Relaxed structures from a DFT study of the gas-phase ligand exchange InF3 + AlI3 → InF2I + AlFI2

They can include metastable forms and fragments. Learned potentials proposed many of the starting structures.

A free molecule (2 F, 1 I and 1 In atoms, singlet), relaxed in ωB97X-D3(BJ):
4
pbc="F F F"
In -0.054 0.028 -0.077
F 0.569 0.016 -1.904
F -1.872 0.664 0.05
I 1.356 -0.708 1.932

The products' complex (1 Al, 3 F, 3 I and 1 In atoms, singlet), relaxed in ωB97X-D3(BJ):
8
pbc="F F F"
In 0.915 0.94 -1.067
F -0.064 2.574 -1.388
F -0.25 -2.455 1.145
F -0.743 -0.446 -0.704
Al -0.823 -0.92 0.972
I 2.596 -0.16 -2.673
I -2.844 -0.184 2.101
I 1.213 0.651 1.614
